Relaxed surfaces of Cs2AgScF6 (Fm-3m)

Miller indices refer to the conventional cell with roughly a = 9.1 Å. A slab's termination, or an adsorbate's site, needn't be the most stable one. Unless it was free, the lattice is the bulk crystal's, which may come from another functional.

A (111) slab (6 Ag, 12 Cs, 36 F and 6 Sc atoms), relaxed in r2SCAN:
60
Lattice="6.3446 0 0 0 10.9891 0 0 0 31.9209" pbc="T T F"
Ag 0 10.974 8.645
F 1.766 1.03 9.468
F 4.579 1.03 9.468
Cs 0 3.836 9.476
F 0 8.948 9.557
Cs 3.172 8.944 9.557
F 3.172 3.517 9.678
F 1.442 6.499 9.726
F 4.903 6.499 9.726
Sc 3.172 1.853 10.696
Sc 0 7.305 10.793
F 3.172 0.129 11.806
F 1.712 2.583 11.9
F 4.632 2.583 11.9
Cs 3.172 5.473 12.021
F 0 5.686 12.018
F 1.419 8.222 11.955
F 4.926 8.222 11.955
Cs 0 10.988 12.166
Ag 0 3.655 13.359
Ag 3.172 9.163 13.369
Cs 3.172 1.841 14.633
Cs 0 7.317 14.669
F 0 1.65 14.789
F 1.742 4.661 14.793
F 4.603 4.661 14.793
F 3.172 7.151 14.801
F 1.433 10.17 14.794
F 4.912 10.17 14.794
Sc 0 0 15.96
Sc 3.172 5.495 15.96
F 1.433 0.819 17.126
F 4.912 0.819 17.126
F 3.172 3.838 17.12
F 1.742 6.328 17.128
F 4.603 6.328 17.128
F 0 9.339 17.132
Cs 0 3.672 17.252
Cs 3.172 9.148 17.288
Ag 3.172 1.827 18.552
Ag 0 7.334 18.562
Cs 0 0.001 19.755
F 0 5.303 19.903
Cs 3.172 5.516 19.9
F 1.419 2.767 19.966
F 4.926 2.767 19.966
F 1.712 8.406 20.021
F 4.632 8.406 20.021
F 3.172 10.86 20.115
Sc 0 3.685 21.128
Sc 3.172 9.137 21.225
F 1.442 4.49 22.195
F 4.903 4.49 22.195
F 3.172 7.472 22.243
F 0 2.041 22.364
Cs 3.172 2.045 22.364
Cs 0 7.154 22.444
F 1.766 9.959 22.453
F 4.579 9.959 22.453
Ag 0 0.015 23.276

A (111) slab (3 Ag, 6 Cs, 18 F and 3 Sc atoms), relaxed in r2SCAN with the first 10 atoms held:
30
Lattice="6.3446 0 0 -3.1723 5.4945 0 0 0 30.6258" pbc="T T F"
Cs 0 3.663 13.37
F 1.742 1.005 13.497
F 4.603 1.005 13.497
F 3.172 3.484 13.497
Sc 3.172 1.832 14.665
F 3.172 0.179 15.834
F 1.742 2.658 15.834
F 4.603 2.658 15.834
Cs 0 0 15.96
Ag 0 3.663 17.256
Cs 0 0 8.083
F -1.443 2.83 8.497
F 1.443 2.83 8.497
F 0 5.329 8.497
Sc 0 3.663 9.511
Cs 3.172 1.832 10.629
F 0 2.026 10.838
F -1.418 4.482 10.838
F 1.418 4.482 10.838
Ag 0 0 11.934
Cs 3.172 1.832 18.382
F 0 1.675 18.84
F -1.722 4.657 18.84
F 1.722 4.657 18.84
Sc 0 0 19.944
F 1.426 0.823 21.144
F 4.919 0.823 21.144
Cs 0 3.663 21.103
F 3.172 3.848 21.144
Ag 3.172 1.832 22.192

A (110) slab (4 Ag, 8 Cs, 24 F and 4 Sc atoms), relaxed in r2SCAN:
40
Lattice="6.3446 0 0 0 8.9726 0 0 0 28.7583" pbc="T T F"
F 1.661 0 8.379
F 4.683 0 8.379
Sc 3.172 0 9.596
Cs 0 2.094 9.564
Cs 0 6.878 9.564
F 3.172 2.108 9.697
F 3.172 6.865 9.697
Ag 3.172 4.486 9.782
F 1.771 0 11.131
F 4.574 0 11.131
F 1.391 4.486 11.279
F 4.953 4.486 11.279
F 0 2.468 12.75
F 0 6.505 12.75
Ag 0 0 12.806
Cs 3.172 2.199 12.813
Sc 0 4.486 12.752
Cs 3.172 6.774 12.813
F 1.442 4.486 14.162
F 4.902 4.486 14.162
F 1.73 0 14.596
F 4.615 0 14.596
Cs 0 2.288 15.945
Cs 0 6.685 15.945
Sc 3.172 0 16.007
F 3.172 2.019 16.009
Ag 3.172 4.486 15.952
F 3.172 6.954 16.009
F 1.781 0 17.479
F 4.564 0 17.479
F 1.402 4.486 17.627
F 4.943 4.486 17.627
Ag 0 0 18.976
F 0 2.379 19.061
F 0 6.594 19.061
Cs 3.172 2.392 19.195
Sc 0 4.486 19.162
Cs 3.172 6.581 19.195
F 1.511 4.486 20.38
F 4.834 4.486 20.38

A (100) slab (3 Ag, 6 Cs, 18 F and 3 Sc atoms), relaxed in r2SCAN:
30
Lattice="6.3446 0 0 0 6.3446 0 0 0 29.8388" pbc="T T F"
F 0 0 8.39
Cs 3.172 0 8.368
Sc 0 0 10.354
F 1.497 1.405 10.411
F 4.847 1.405 10.411
F 1.497 4.939 10.411
F 4.847 4.939 10.411
Ag 3.172 3.172 10.523
F 0 0 12.403
Cs 0 3.172 12.607
Cs 3.172 0 12.7
F 3.172 3.172 12.903
Ag 0 0 14.919
F 1.739 1.744 14.919
F 4.605 1.744 14.919
Sc 3.172 3.172 14.919
F 1.739 4.601 14.919
F 4.605 4.601 14.919
F 3.172 3.172 16.936
Cs 3.172 0 17.138
Cs 0 3.172 17.232
F 0 0 17.436
Ag 3.172 3.172 19.316
F 1.497 1.405 19.428
F 4.847 1.405 19.428
F 1.497 4.939 19.428
F 4.847 4.939 19.428
Sc 0 0 19.485
F 0 0 21.449
Cs 3.172 0 21.471

A (331) slab (5 Ag, 10 Cs, 30 F and 5 Sc atoms), relaxed in r2SCAN with the first 19 atoms held:
50
Lattice="6.3446 0 0 3.1723 13.8276 0 0 0 27.3989" pbc="T T F"
F 6.345 3.853 12.105
Cs 3.172 3.639 12.156
F 4.603 10.588 12.307
F 8.086 10.588 12.307
Ag 6.345 1.456 12.67
F 1.431 6.15 13.034
F 4.914 6.15 13.034
F 3.172 12.886 13.235
Cs 6.345 13.1 13.185
Sc 3.172 10.917 13.699
Cs 6.345 8.733 14.214
F 3.172 8.947 14.164
F 1.742 1.855 14.365
F 4.603 1.855 14.365
Ag 3.172 6.55 14.729
F 4.603 11.245 15.092
F 8.086 11.245 15.092
Cs 6.345 4.367 15.243
F 3.172 4.153 15.294
F 1.654 0.324 8.461
F 4.69 0.324 8.461
Cs 6.345 2.814 8.984
F 3.172 2.557 9.43
Sc 3.172 0.612 9.644
Cs 3.172 12.412 9.97
F 6.345 12.334 10.192
F 1.455 5.537 10.309
F 4.89 5.537 10.309
Ag 6.345 10.157 10.711
Cs 3.172 7.79 11.012
F 1.764 0.844 11.194
F 4.581 0.844 11.194
F 6.345 7.921 11.218
Sc 6.345 5.823 11.564
Sc 3.172 2.178 15.729
Cs 6.345 0.057 16.04
F 3.172 0.153 16.236
F 4.942 7.012 16.45
F 7.747 7.012 16.45
Ag 6.345 11.681 16.593
F 1.734 2.45 17.165
F 4.611 2.45 17.165
Cs 3.172 9.422 17.293
F 6.345 9.48 17.275
Sc 6.345 7.494 17.896
Ag 6.345 3.282 18.346
Cs 3.172 5.465 18.381
F 6.345 5.478 18.438
F 4.825 7.794 19.076
F 7.864 7.794 19.076
